Relaxed point defects in GeGa2Te2Si (R3m)

Each is one defect in a periodic cell, named by the atoms that it adds and removes. Nearby atoms may have rearranged, and its site needn't be the most stable one. Unless it was free, the lattice is the bulk crystal's, which may come from another functional.

Te in place of one Ga atom (Ga15Ge8Si8Te17, charge +1), relaxed in r2SCAN+rVV10:
48
Lattice="2.0068 -10.4274 0 -10.0338 -3.4758 0 0 -4.6344 -11.6547" pbc="T T T"
Te -7.716 -15.884 -10.098
Te -2.112 -6.19 -10.126
Te -3.945 -16.235 -9.901
Te -5.927 -12.677 -9.912
Te -4.01 -9.344 -9.906
Te 0.074 -9.291 -9.894
Te -8.066 -9.218 -9.909
Te -1.927 -12.771 -9.836
Ga -0.026 -6.962 -8.66
Ga -8.003 -6.886 -8.653
Te 0.273 -14.025 -8.569
Ga -4.01 -13.948 -8.576
Ga -7.925 -13.798 -8.574
Ga -6.033 -10.398 -8.607
Ga -1.946 -10.377 -8.58
Ga -4.018 -7.034 -8.593
Si -0.049 -6.938 -6.253
Si -8.026 -13.869 -6.191
Si -4.05 -13.887 -6.189
Si -6.061 -10.402 -6.218
Si -2.036 -10.408 -6.195
Si -4.041 -6.967 -6.21
Si -8.065 -6.923 -6.249
Si -2.083 -3.428 -5.992
Ge -8.065 -11.553 -5.458
Ge -4.049 -11.566 -5.464
Ge -6.065 -8.093 -5.463
Ge -0.014 -4.633 -5.46
Ge -6.042 -15.061 -5.435
Ge -0.014 -11.508 -5.409
Ge -2.028 -8.099 -5.44
Ge -4.087 -4.663 -5.421
Ga -8.064 -11.572 -3.016
Ga -4.058 -11.59 -3.028
Ga -0.012 -11.585 -2.973
Ga -6.043 -8.113 -3.021
Ga -2.015 -8.131 -3.003
Ga -8.035 -4.653 -3.001
Ga -4.044 -4.663 -2.979
Ga -0.036 -4.639 -3.006
Te -6.053 -12.753 -1.752
Te -8.048 -9.255 -1.751
Te -4.051 -2.327 -1.761
Te -4.027 -9.279 -1.743
Te -0.004 -9.274 -1.707
Te -6.036 -5.816 -1.708
Te -2.021 -5.817 -1.721
Te -0.005 -2.331 -1.724

Te in place of one Ga atom (Ga15Ge8Si8Te17, charge +3), relaxed in r2SCAN+rVV10:
48
Lattice="2.0068 -10.4274 0 -10.0338 -3.4758 0 0 -4.6344 -11.6547" pbc="T T T"
Te -8.036 -16.165 -9.885
Te -3.991 -16.192 -9.912
Te -6.028 -12.715 -9.91
Te -2.015 -12.696 -9.866
Te -8.024 -9.248 -9.914
Te -4.01 -9.243 -9.893
Te -0.005 -9.235 -9.858
Te -2.01 -5.773 -9.865
Ga 0.009 -13.879 -8.659
Ga -8.012 -6.923 -8.692
Ga -8.009 -13.85 -8.602
Ga -4.029 -13.877 -8.636
Ga -6.006 -10.404 -8.634
Ga -2.017 -10.389 -8.592
Ga -4.019 -6.941 -8.604
Ga 0.018 -6.906 -8.633
Si -7.978 -6.925 -6.268
Si -8.025 -13.891 -6.208
Si -4.03 -13.89 -6.233
Si -6.012 -10.438 -6.231
Si -2.028 -10.428 -6.199
Si -4.036 -6.962 -6.206
Si 0.003 -7.009 -6.212
Si -2.065 -3.433 -6.214
Ge -0.007 -4.628 -5.859
Ge -6.021 -15.059 -5.473
Ge 0.003 -11.555 -5.462
Ge -6.03 -8.148 -5.453
Ge -2.03 -8.115 -5.457
Ge -4.043 -4.648 -5.489
Ge -7.992 -11.582 -5.442
Ge -4.023 -11.594 -5.45
Ga -7.999 -11.675 -3
Ga -4.015 -11.626 -3.003
Ga -0.084 -11.58 -3.022
Ga -2.004 -8.209 -3.02
Ga -5.977 -8.149 -3
Te 0.048 -4.679 -2.985
Ga -7.965 -4.649 -3.034
Ga -4.087 -4.6 -3.045
Te -6.003 -12.809 -1.679
Te -3.992 -9.313 -1.684
Te 0.021 -9.296 -1.691
Te -6 -5.845 -1.705
Te -4.013 -2.349 -1.681
Te -2.101 -5.857 -1.646
Te 0.003 -2.218 -1.62
Te -7.888 -9.396 -1.518

Te in place of one Ga atom (Ga15Ge8Si8Te17, charge -1), relaxed in r2SCAN+rVV10:
48
Lattice="2.0068 -10.4274 0 -10.0338 -3.4758 0 0 -4.6344 -11.6547" pbc="T T T"
Te -3.958 -16.186 -9.953
Te -8 -16.182 -9.869
Te -5.976 -12.705 -9.886
Te -2.021 -12.68 -9.925
Te -8.015 -9.273 -9.912
Te -0.004 -9.242 -9.914
Te -1.987 -5.778 -9.893
Te -4.028 -9.212 -9.839
Ga -0.045 -13.847 -8.691
Ga -7.952 -6.935 -8.681
Ga -3.968 -13.895 -8.619
Ga -8.006 -13.836 -8.614
Ga -6.01 -10.408 -8.577
Ga -1.997 -10.378 -8.583
Ga -4.001 -6.903 -8.57
Ga 0.02 -6.945 -8.605
Si -7.908 -6.902 -6.307
Si -2.055 -3.413 -6.336
Si -3.956 -13.893 -6.228
Si -8.021 -13.841 -6.219
Si -6.006 -10.402 -6.19
Si -1.993 -10.368 -6.18
Si -4.001 -6.926 -6.178
Si 0.024 -6.926 -6.219
Ge 0.043 -4.519 -5.819
Ge -5.997 -15.029 -5.538
Ge -3.99 -11.585 -5.461
Ge 0.02 -11.56 -5.474
Ge -8.005 -11.536 -5.383
Ge -5.992 -8.103 -5.38
Ge -1.985 -8.045 -5.371
Ge -3.962 -4.619 -5.422
Te -0.591 -4.646 -3.305
Ga -7.976 -4.742 -3.127
Ga -4.042 -11.735 -3.026
Ga -0.01 -11.553 -3.03
Ga -3.764 -4.72 -2.968
Ga -8.001 -11.485 -2.918
Ga -6.072 -8.188 -2.912
Ga -2.053 -8.113 -2.891
Te -6.049 -12.911 -1.783
Te -4.013 -9.449 -1.778
Te -6.019 -5.799 -1.816
Te -3.959 -2.364 -1.76
Te 0.022 -2.371 -1.845
Te 0.034 -9.267 -1.727
Te -7.815 -9.387 -1.43
Te -2.516 -6.194 -1.187

Te in place of one Ga atom (Ga15Ge8Si8Te17, charge -3), loosely relaxed in r2SCAN+rVV10:
48
Lattice="2.0068 -10.4274 0 -10.0338 -3.4758 0 0 -4.6344 -11.6547" pbc="T T T"
Te -3.991 -16.24 -9.956
Te -0.01 -9.363 -10.018
Te -8.01 -16.238 -9.865
Te -5.997 -12.754 -9.915
Te -2.046 -12.788 -9.91
Te -8.009 -9.3 -9.942
Te -2.022 -5.813 -9.894
Te -4.041 -9.255 -9.796
Ga 0.016 -7.063 -8.719
Ga -4.024 -13.96 -8.591
Ga -8.027 -13.883 -8.621
Ga -0.049 -13.899 -8.639
Ga -6.048 -10.458 -8.575
Ga -1.979 -10.461 -8.603
Ga -7.971 -6.987 -8.635
Ga -4.022 -6.927 -8.548
Si 0.011 -7.036 -6.353
Si -7.96 -6.97 -6.259
Si -2.045 -3.477 -6.287
Si -4.016 -13.972 -6.206
Si -8.031 -13.903 -6.225
Si -6.023 -10.451 -6.199
Si -1.987 -10.455 -6.207
Si -4.003 -6.967 -6.177
Ge 0.016 -4.685 -5.829
Ge -6.047 -15.105 -5.453
Ge -3.997 -11.647 -5.519
Ge -8.027 -11.59 -5.414
Ge 0.027 -11.615 -5.429
Ge -5.996 -8.143 -5.39
Ge -1.98 -8.121 -5.43
Ge -3.989 -4.659 -5.409
Te -0.739 -5.129 -3.422
Ga -4.003 -11.659 -3.092
Ga 0.104 -11.558 -2.967
Ga -1.845 -7.759 -2.977
Ga -8.118 -4.783 -3.008
Ga -3.596 -4.718 -2.978
Ga -7.981 -11.474 -2.945
Ga -6.003 -8.169 -2.924
Te -5.977 -12.828 -1.856
Te -3.878 -9.366 -1.915
Te -6 -5.763 -1.883
Te 0.032 -9.185 -1.767
Te -3.951 -2.338 -1.833
Te -0.009 -2.168 -1.553
Te -7.85 -9.31 -1.549
Te -2.64 -6.163 -0.981

Te in place of one Ga atom (Ga15Ge8Si8Te17, charge +2, atomic moments summing to 0.6 μB), loosely relaxed in r2SCAN+rVV10:
48
Lattice="2.0068 -10.4274 0 -10.0338 -3.4758 0 0 -4.6344 -11.6547" pbc="T T T"
Te -8.035 -16.197 -9.852
Te -4.018 -16.18 -9.88
Te -6.023 -12.703 -9.883
Te -2.032 -12.691 -9.907
Te -8.015 -9.234 -9.885
Te -4.018 -9.24 -9.887
Te -0.009 -9.233 -9.885
Te -2.022 -5.764 -9.882
Ga -0.035 -13.868 -8.651
Ga -8.027 -13.856 -8.61
Ga -4.02 -13.858 -8.615
Ga -6.009 -10.401 -8.6
Ga -2.012 -10.396 -8.603
Ga -8.021 -6.928 -8.62
Ga -4.026 -6.928 -8.606
Ga 0.014 -6.906 -8.641
Si -2.117 -3.419 -6.263
Si -8.042 -13.885 -6.221
Si -4.037 -13.89 -6.227
Si -6.019 -10.426 -6.211
Si -2.031 -10.423 -6.216
Si -4.042 -6.96 -6.215
Si -0.003 -6.993 -6.231
Si -7.998 -6.931 -6.215
Ge -0.072 -4.606 -5.805
Ge -6.039 -15.049 -5.466
Ge -0.011 -11.558 -5.472
Ge -2.027 -8.107 -5.473
Ge -4.056 -4.65 -5.48
Ge -8.012 -11.579 -5.44
Ge -4.022 -11.591 -5.444
Ge -6.03 -8.137 -5.42
Ga -4.112 -4.613 -3.059
Ga -7.968 -11.666 -3.001
Ga -3.997 -11.629 -3.012
Ga -0.099 -11.561 -3.045
Ga -5.967 -8.192 -2.98
Ga -1.972 -8.195 -3.048
Te 0.08 -4.69 -3.035
Ga -7.962 -4.643 -3.037
Te -5.976 -12.819 -1.698
Te -3.935 -9.306 -1.706
Te 0.032 -9.283 -1.703
Te -6.014 -5.867 -1.706
Te -2.077 -5.82 -1.706
Te -4.011 -2.356 -1.697
Te -0.034 -2.236 -1.687
Te -7.679 -9.529 -1.418

Te in place of one Ga atom (Ga15Ge8Si8Te17, charge -2, atomic moments summing to 0.6 μB), loosely relaxed in r2SCAN+rVV10:
48
Lattice="2.0068 -10.4274 0 -10.0338 -3.4758 0 0 -4.6344 -11.6547" pbc="T T T"
Te -0.003 -9.335 -10.001
Te -8.004 -16.229 -9.888
Te -3.981 -16.232 -9.947
Te -5.978 -12.754 -9.894
Te -2.031 -12.76 -9.863
Te -8.004 -9.298 -9.944
Te -2.01 -5.8 -9.925
Te -4.037 -9.246 -9.793
Ga -7.973 -6.981 -8.653
Ga 0.012 -7.03 -8.712
Ga -4.003 -13.965 -8.575
Ga -8.022 -13.885 -8.632
Ga -0.015 -13.902 -8.647
Ga -6.044 -10.453 -8.576
Ga -1.973 -10.419 -8.582
Ga -4.001 -6.913 -8.564
Si -7.943 -6.951 -6.276
Si 0.018 -7.013 -6.338
Si -2.019 -3.471 -6.287
Si -3.978 -13.963 -6.185
Si -8.028 -13.899 -6.24
Si -6.018 -10.453 -6.201
Si -1.98 -10.429 -6.182
Si -3.994 -6.96 -6.186
Ge 0.048 -4.662 -5.79
Ge -6.031 -15.083 -5.481
Ge -3.991 -11.634 -5.502
Ge -8.027 -11.593 -5.428
Ge 0.032 -11.609 -5.437
Ge -5.988 -8.14 -5.421
Ge -1.974 -8.091 -5.414
Ge -3.95 -4.662 -5.403
Te -0.655 -5.12 -3.358
Ga -4.034 -11.685 -3.077
Ga 0.069 -11.59 -2.982
Ga -8.005 -11.523 -2.966
Ga -6.014 -8.162 -2.968
Ga -8.122 -4.759 -3.047
Ga -1.914 -7.867 -2.933
Ga -3.661 -4.714 -2.948
Te -3.952 -9.397 -1.875
Te -6.028 -5.772 -1.896
Te -6.01 -12.841 -1.829
Te -3.976 -2.339 -1.803
Te 0.021 -9.238 -1.75
Te -7.906 -9.304 -1.619
Te -0.006 -2.246 -1.63
Te -2.644 -6.186 -1.02

Te in place of one Ge atom (Ga16Ge7Si8Te17, charge -2), loosely relaxed in r2SCAN+rVV10:
48
Lattice="2.0068 -10.4274 0 -10.0338 -3.4758 0 0 -4.6344 -11.6547" pbc="T T T"
Te -3.947 -16.126 -10.134
Te -7.99 -16.211 -9.876
Te -2.034 -12.678 -9.855
Te -7.98 -9.26 -9.855
Te 0.02 -9.31 -9.921
Te -1.982 -5.783 -9.881
Te -5.99 -12.731 -9.821
Te -4.012 -9.236 -9.804
Ga -3.964 -13.978 -8.572
Ga -8.009 -13.902 -8.586
Ga -0.02 -13.862 -8.634
Ga 0.025 -6.992 -8.637
Ga -7.948 -6.924 -8.58
Ga -4.089 -6.848 -8.645
Ga -5.999 -10.419 -8.531
Ga -1.967 -10.379 -8.527
Si -6.768 -6.336 -6.578
Si -0.021 -7.079 -6.259
Si -4.203 -6.882 -6.26
Si -7.994 -13.95 -6.199
Si -3.94 -13.903 -6.153
Si -6.001 -10.496 -6.151
Si -2.055 -3.466 -6.246
Si -1.959 -10.36 -6.125
Te 0.313 -4.528 -6.131
Ge -3.934 -11.58 -5.459
Ge -5.963 -15.033 -5.414
Ge -8.01 -11.655 -5.446
Ge 0.046 -11.611 -5.408
Ge -2.114 -8.016 -5.426
Ge -3.955 -4.661 -5.356
Ge -6.005 -8.238 -5.34
Ga -0.611 -4.627 -3.225
Ga -8.126 -11.577 -3.01
Ga -4.069 -11.646 -3.025
Ga 0.003 -11.638 -2.964
Ga -8.143 -4.733 -2.993
Ga -6.153 -8.184 -2.927
Ga -2.144 -8.083 -2.947
Ga -3.98 -4.756 -2.906
Te -8.303 -9.239 -1.87
Te -6.098 -12.789 -1.781
Te -4.115 -9.371 -1.698
Te -0.089 -9.294 -1.748
Te -6.112 -5.831 -1.717
Te -4.046 -2.374 -1.742
Te -0.053 -2.323 -1.623
Te -2.28 -6.003 -1.35

Te in place of one Ge atom (Ga16Ge7Si8Te17, charge -4), loosely relaxed in r2SCAN+rVV10:
48
Lattice="2.0068 -10.4274 0 -10.0338 -3.4758 0 0 -4.6344 -11.6547" pbc="T T T"
Te 0.089 -9.244 -10.162
Te -3.787 -16.03 -10.021
Te -7.922 -9.185 -9.997
Te -5.954 -12.665 -9.854
Te -7.943 -16.188 -9.816
Te -3.966 -9.139 -9.843
Te -1.882 -5.662 -9.769
Te -1.887 -12.638 -9.719
Ga -7.766 -6.824 -8.766
Ga -8.053 -13.804 -8.643
Ga -5.988 -10.326 -8.596
Ga -1.836 -10.21 -8.594
Ga -3.909 -6.822 -8.56
Ga -3.926 -13.809 -8.545
Ga 0.15 -6.873 -8.546
Ga 0.131 -13.814 -8.252
Si -0.046 -8.292 -6.607
Si -7.627 -6.826 -6.399
Si -8.066 -13.949 -6.242
Si -4.095 -13.845 -6.158
Si -6.041 -10.377 -6.215
Si -1.95 -10.142 -6.2
Te -9.275 -8.641 -6.218
Si -3.924 -6.805 -6.166
Si -1.954 -3.448 -5.817
Ge -3.984 -11.507 -5.551
Ge -6.066 -15.092 -5.536
Ge -7.97 -11.676 -5.464
Ge -0.097 -11.495 -5.462
Ge -5.815 -8.071 -5.459
Ge -4.089 -4.528 -5.385
Ge -1.985 -7.851 -5.279
Ga -0.809 -4.781 -3.83
Ga -4.142 -11.64 -3.112
Ga -8.222 -4.768 -3.111
Ga -8.125 -11.567 -3.048
Ga -0.078 -11.537 -3.032
Ga -6.131 -8.178 -3.037
Ga -4.11 -4.742 -2.937
Ga -2.17 -8.044 -2.847
Te -0.163 -2.514 -1.954
Te -8.223 -9.235 -1.944
Te -6.125 -12.855 -1.828
Te -6.223 -5.849 -1.76
Te -4.123 -2.322 -1.793
Te -4.157 -9.39 -1.713
Te -0.084 -9.242 -1.699
Te -2.353 -5.913 -1.369

Te in place of one Ge atom (Ga16Ge7Si8Te17, charge +1, atomic moments summing to 0.4 μB), relaxed in r2SCAN+rVV10:
48
Lattice="2.0068 -10.4274 0 -10.0338 -3.4758 0 0 -4.6344 -11.6547" pbc="T T T"
Te -3.992 -16.172 -9.967
Te -0.002 -9.266 -9.952
Te -8.032 -16.186 -9.933
Te -6.015 -12.714 -9.928
Te -2.034 -12.701 -9.943
Te -8.017 -9.243 -9.914
Te -4.02 -9.233 -9.92
Te -2.004 -5.766 -9.933
Ga -8.017 -13.867 -8.653
Ga -0.013 -13.865 -8.706
Ga -8.002 -6.906 -8.708
Ga -4.017 -6.918 -8.655
Ga 0.004 -6.945 -8.694
Ga -4.011 -13.881 -8.643
Ga -6.003 -10.41 -8.636
Ga -2.004 -10.396 -8.645
Si -8.026 -13.924 -6.261
Si -2.03 -10.428 -6.253
Si -0.018 -7.208 -6.325
Si -4 -6.942 -6.263
Si -7.807 -6.802 -6.337
Si -2.228 -3.345 -6.331
Si -4.022 -13.882 -6.249
Si -6.01 -10.434 -6.249
Ge -6.009 -15.02 -5.472
Ge -7.986 -11.629 -5.485
Ge -4.002 -11.594 -5.493
Ge -0.015 -11.537 -5.466
Ge -5.969 -8.126 -5.483
Ge -2.043 -8.143 -5.473
Ge -4.063 -4.652 -5.466
Te 0.004 -4.636 -5.481
Ga -4.014 -11.613 -3.061
Ga -8.033 -11.633 -3.047
Ga -0.03 -11.615 -3.029
Ga -6.011 -8.125 -3.045
Ga -2.015 -8.143 -3.036
Ga -8.023 -4.658 -3.036
Ga -4.029 -4.646 -3.028
Ga 0.008 -4.663 -2.742
Te -6.01 -12.772 -1.77
Te -4.009 -9.307 -1.767
Te 0.001 -9.294 -1.762
Te -6.022 -5.826 -1.754
Te -7.961 -9.338 -1.71
Te -2.061 -5.848 -1.704
Te -4.024 -2.343 -1.745
Te -0.002 -2.281 -1.7

Te in place of one Ge atom (Ga16Ge7Si8Te17, charge -1, atomic moments summing to 0.5 μB), loosely relaxed in r2SCAN+rVV10:
48
Lattice="2.0068 -10.4274 0 -10.0338 -3.4758 0 0 -4.6344 -11.6547" pbc="T T T"
Te -3.958 -16.117 -10.148
Te -2.028 -12.691 -9.861
Te 0.002 -9.275 -9.883
Te -4.028 -9.244 -9.855
Te -1.99 -5.777 -9.879
Te -8 -16.209 -9.847
Te -6.006 -12.724 -9.848
Te -8.021 -9.252 -9.844
Ga -4.1 -6.866 -8.671
Ga -3.99 -13.961 -8.597
Ga -8.013 -13.884 -8.586
Ga -0.012 -13.876 -8.633
Ga -6.011 -10.412 -8.563
Ga -2.003 -10.387 -8.559
Ga 0.003 -6.961 -8.599
Ga -7.91 -6.899 -8.632
Si -6.837 -6.362 -6.574
Si -4.261 -6.876 -6.284
Si -2.134 -3.434 -6.25
Si -8.023 -13.939 -6.198
Si -4 -13.871 -6.184
Si -6.023 -10.491 -6.177
Si -2.016 -10.351 -6.168
Si -0.055 -7.082 -6.216
Te 0.18 -4.533 -5.813
Ge -3.971 -11.566 -5.454
Ge -2.161 -8.023 -5.462
Ge -5.989 -15.023 -5.431
Ge -8.02 -11.64 -5.441
Ge -0.013 -11.576 -5.449
Ge -4.043 -4.64 -5.406
Ge -6.042 -8.249 -5.345
Ga -8.076 -11.618 -3
Ga -4.069 -11.633 -3.013
Ga -0.036 -11.636 -3.011
Ga -2.108 -8.133 -3.003
Ga -0.189 -4.756 -2.972
Ga -8.083 -4.717 -3.011
Ga -4.025 -4.714 -2.967
Ga -6.078 -8.192 -2.929
Te -0.06 -9.31 -1.757
Te -6.072 -12.811 -1.744
Te -4.058 -9.355 -1.674
Te -8.106 -9.33 -1.681
Te -6.07 -5.844 -1.715
Te -4.045 -2.371 -1.743
Te -0.045 -2.361 -1.719
Te -2.17 -5.929 -1.539

Te in place of one Ge atom (Ga16Ge7Si8Te17, charge -3, atomic moments summing to 0.5 μB), loosely relaxed in r2SCAN+rVV10:
48
Lattice="2.0068 -10.4274 0 -10.0338 -3.4758 0 0 -4.6344 -11.6547" pbc="T T T"
Te 0.075 -9.274 -10.171
Te -3.844 -16.098 -9.988
Te -5.956 -12.701 -9.854
Te -7.947 -9.216 -9.928
Te -3.97 -9.189 -9.853
Te -7.988 -16.187 -9.833
Te -1.936 -12.671 -9.799
Te -1.906 -5.709 -9.812
Ga -8.064 -13.811 -8.652
Ga -7.845 -6.845 -8.732
Ga -3.933 -13.858 -8.551
Ga -5.973 -10.368 -8.598
Ga -1.837 -10.279 -8.63
Ga -3.921 -6.866 -8.592
Ga 0.104 -6.933 -8.562
Ga 0.057 -13.835 -8.355
Si -0.015 -8.352 -6.614
Si -7.761 -6.868 -6.361
Si -8.045 -13.898 -6.252
Si -4.022 -13.899 -6.151
Si -5.984 -10.4 -6.22
Si -1.915 -10.28 -6.221
Si -3.943 -6.88 -6.204
Te 0.455 -5.098 -6.202
Si -1.876 -3.496 -5.901
Ge -6.05 -15.082 -5.506
Ge -7.951 -11.62 -5.461
Ge -3.947 -11.563 -5.547
Ge -5.877 -8.094 -5.483
Ge 0.01 -11.544 -5.433
Ge -3.991 -4.608 -5.401
Ge -2.02 -8.006 -5.343
Ga -0.78 -4.408 -3.496
Ga -4.088 -11.604 -3.106
Ga -6.15 -8.118 -3.061
Ga -8.179 -4.694 -3.06
Ga -8.134 -11.527 -3.046
Ga -0.037 -11.512 -2.995
Ga -4.061 -4.715 -2.954
Ga -2.15 -8.058 -2.908
Te -8.322 -9.135 -2.059
Te -6.1 -12.756 -1.817
Te -6.158 -5.807 -1.753
Te -4.077 -2.315 -1.787
Te -4.165 -9.329 -1.741
Te -0.081 -9.208 -1.702
Te -0.105 -2.275 -1.695
Te -2.239 -5.885 -1.464

Te in place of one Si atom (Ga16Ge8Si7Te17, charge +2), relaxed in r2SCAN+rVV10:
48
Lattice="2.0068 -10.4274 0 -10.0338 -3.4758 0 0 -4.6344 -11.6547" pbc="T T T"
Te -7.969 -16.162 -9.898
Te -4.012 -16.196 -9.866
Te -6.019 -12.714 -9.876
Te -2.073 -12.677 -9.891
Te -8.016 -9.253 -9.873
Te -4.028 -9.233 -9.874
Te -0.005 -9.247 -9.872
Te -1.987 -5.839 -9.895
Ga -0.001 -13.877 -8.918
Ga -4.035 -13.895 -8.589
Ga -8.021 -13.849 -8.596
Ga -6.007 -10.409 -8.583
Ga -2.012 -10.365 -8.592
Ga -8.001 -6.96 -8.591
Ga -4.02 -6.932 -8.589
Ga 0.048 -6.941 -8.582
Si -7.984 -13.879 -6.208
Si -4.083 -13.868 -6.203
Si -6.021 -10.427 -6.194
Si -2.074 -10.39 -6.205
Si -4.018 -7.002 -6.202
Si 0.02 -7.021 -6.195
Si -7.957 -6.937 -6.202
Te -2 -3.477 -6.212
Ge -6.031 -15.078 -5.392
Ge -7.993 -11.595 -5.407
Ge -4.032 -11.58 -5.402
Ge -6.001 -8.14 -5.4
Ge -2.005 -8.1 -5.394
Ge -0.012 -11.323 -5.327
Ge -4.251 -4.758 -5.326
Ge 0.246 -4.777 -5.325
Ga -8.026 -11.607 -2.97
Ga -4.046 -11.595 -2.967
Ga -6.019 -8.135 -2.963
Ga -2.022 -8.134 -2.959
Ga -8.032 -4.643 -2.958
Ga -0.013 -11.612 -2.9
Ga 0.004 -4.66 -2.897
Ga -4.039 -4.646 -2.893
Te -6.026 -12.766 -1.684
Te -8.008 -9.303 -1.68
Te -4.01 -9.291 -1.685
Te 0.004 -9.277 -1.69
Te -6.04 -5.83 -1.675
Te -2.013 -5.813 -1.691
Te -4.037 -2.325 -1.682
Te 0.006 -2.34 -1.684

Te in place of one Si atom (Ga16Ge8Si7Te17, charge -2), loosely relaxed in r2SCAN+rVV10:
48
Lattice="2.0068 -10.4274 0 -10.0338 -3.4758 0 0 -4.6344 -11.6547" pbc="T T T"
Te -2.192 -12.546 -10.275
Te -7.666 -16.028 -10.179
Te -1.939 -5.718 -9.947
Te -3.954 -16.155 -9.804
Te -5.89 -12.644 -9.78
Te -7.977 -9.21 -9.799
Te 0.07 -9.202 -9.839
Te -3.973 -9.063 -9.775
Ga 0.109 -13.527 -9.405
Ga -1.969 -10.419 -8.66
Ga -7.92 -13.869 -8.619
Ga -3.814 -13.834 -8.499
Ga -5.931 -10.329 -8.526
Ga -7.99 -6.883 -8.51
Ga 0.033 -6.862 -8.518
Ga -3.92 -6.729 -8.452
Te -0.527 -13.523 -6.929
Si -2.05 -10.377 -6.255
Si -7.953 -13.942 -6.222
Si -3.944 -13.997 -6.082
Si -5.985 -10.429 -6.146
Si -8.092 -7.028 -6.124
Si 0.007 -6.909 -6.125
Si -4.029 -6.846 -6.055
Ge -8.007 -11.616 -5.503
Ge -3.979 -11.643 -5.46
Ge -0.014 -11.412 -5.498
Ge -2.032 -8.08 -5.472
Ge -5.987 -15.139 -5.445
Ge -6.022 -8.098 -5.449
Ge -0.179 -4.575 -5.444
Ge -3.99 -4.649 -5.081
Ga -0.059 -11.947 -3.094
Ga -8.038 -11.708 -3.066
Ga -4.001 -11.67 -3.031
Ga -6.117 -8.196 -2.989
Ga -2.037 -8.191 -3.034
Ga -8.052 -4.801 -2.995
Ga 0.072 -4.78 -3.047
Ga -4.235 -4.851 -2.711
Te -0.008 -9.493 -1.896
Te -6.008 -12.866 -1.799
Te -4.053 -9.353 -1.767
Te -8.02 -9.474 -1.658
Te -1.996 -5.907 -1.694
Te -0.037 -2.453 -1.7
Te -4.078 -2.411 -1.626
Te -6.254 -6.027 -1.454

Te in place of one Si atom (Ga16Ge8Si7Te17, charge -4), loosely relaxed in r2SCAN+rVV10:
48
Lattice="2.0068 -10.4274 0 -10.0338 -3.4758 0 0 -4.6344 -11.6547" pbc="T T T"
Te -7.78 -16.017 -10.159
Te -5.945 -12.565 -10.02
Te 0.052 -9.146 -9.959
Te -3.868 -16.106 -9.843
Te -1.784 -12.661 -9.799
Te -8.005 -9.155 -9.839
Te -3.97 -9.069 -9.786
Te -1.956 -5.638 -9.753
Ga -7.921 -13.807 -8.764
Ga -3.93 -13.7 -8.726
Ga -5.959 -10.32 -8.603
Ga -1.935 -10.334 -8.622
Ga 0.017 -6.891 -8.576
Ga -7.988 -6.775 -8.639
Ga -3.904 -6.729 -8.415
Ga 0.587 -13.739 -8.017
Si -8.015 -13.801 -6.37
Si -4.06 -13.738 -6.355
Si -6.075 -10.428 -6.21
Si -1.923 -10.352 -6.228
Si -8.074 -6.918 -6.246
Si 0.032 -6.855 -6.191
Te -1.501 -13.97 -6.026
Si -4.037 -7.085 -6.045
Ge 0.108 -11.657 -5.78
Ge -0.231 -4.448 -5.717
Ge -6.023 -14.986 -5.604
Ge -8.026 -11.596 -5.51
Ge -4.003 -11.475 -5.544
Ge -6.094 -8.173 -5.464
Ge -1.93 -8.091 -5.411
Ge -5.053 -5.348 -4.798
Ga 0.082 -11.715 -3.314
Ga -7.839 -4.784 -3.167
Ga 0.023 -4.766 -3.241
Ga -7.991 -11.711 -3.07
Ga -3.938 -11.68 -3.119
Ga -6.069 -8.188 -2.979
Ga -1.922 -8.153 -2.97
Ga -4.026 -4.974 -2.668
Te -3.918 -2.43 -1.852
Te 0.065 -2.39 -1.918
Te -5.922 -12.871 -1.849
Te 0.066 -9.458 -1.792
Te -3.962 -9.367 -1.782
Te -8.029 -9.431 -1.723
Te -1.853 -5.915 -1.555
Te -6.198 -6.001 -1.418

Te in place of one Si atom (Ga16Ge8Si7Te17, charge +1, atomic moments summing to 0.5 μB), relaxed in r2SCAN+rVV10:
48
Lattice="2.0068 -10.4274 0 -10.0338 -3.4758 0 0 -4.6344 -11.6547" pbc="T T T"
Te -7.974 -16.168 -9.912
Te -4.005 -16.196 -9.869
Te -6.018 -12.707 -9.851
Te -2.066 -12.69 -9.869
Te -8.015 -9.241 -9.877
Te -4.022 -9.238 -9.859
Te 0.004 -9.246 -9.862
Te -1.991 -5.829 -9.907
Ga 0.011 -13.884 -8.851
Ga -8.017 -13.87 -8.583
Ga -4.034 -13.904 -8.566
Ga -6.015 -10.394 -8.567
Ga -2.001 -10.375 -8.575
Ga -8.008 -6.941 -8.593
Ga -4.013 -6.929 -8.582
Ga 0.042 -6.929 -8.586
Si -7.995 -13.878 -6.194
Si -4.094 -13.889 -6.178
Si -6.036 -10.418 -6.181
Si -2.065 -10.363 -6.186
Si -4.027 -6.992 -6.194
Si 0.032 -7.017 -6.198
Si -7.957 -6.943 -6.204
Te -1.998 -3.478 -6.162
Ge -6.052 -15.084 -5.404
Ge -7.992 -11.6 -5.418
Ge -4.032 -11.577 -5.425
Ge -6 -8.139 -5.42
Ge -2.01 -8.074 -5.41
Ge 0.002 -11.264 -5.339
Ge -4.297 -4.807 -5.326
Ge 0.289 -4.802 -5.331
Ga -8.037 -11.608 -2.979
Ga -4.047 -11.594 -2.994
Ga -6.026 -8.128 -2.98
Ga -2.013 -8.13 -2.973
Ga -8.024 -4.661 -2.967
Ga -0.009 -11.581 -2.934
Ga -4.056 -4.671 -2.915
Ga 0.018 -4.673 -2.916
Te -6.026 -12.775 -1.704
Te -7.999 -9.308 -1.671
Te -4.009 -9.289 -1.704
Te 0.002 -9.267 -1.669
Te -2.013 -5.812 -1.698
Te -4.031 -2.329 -1.719
Te -0.003 -2.341 -1.703
Te -6.047 -5.843 -1.648
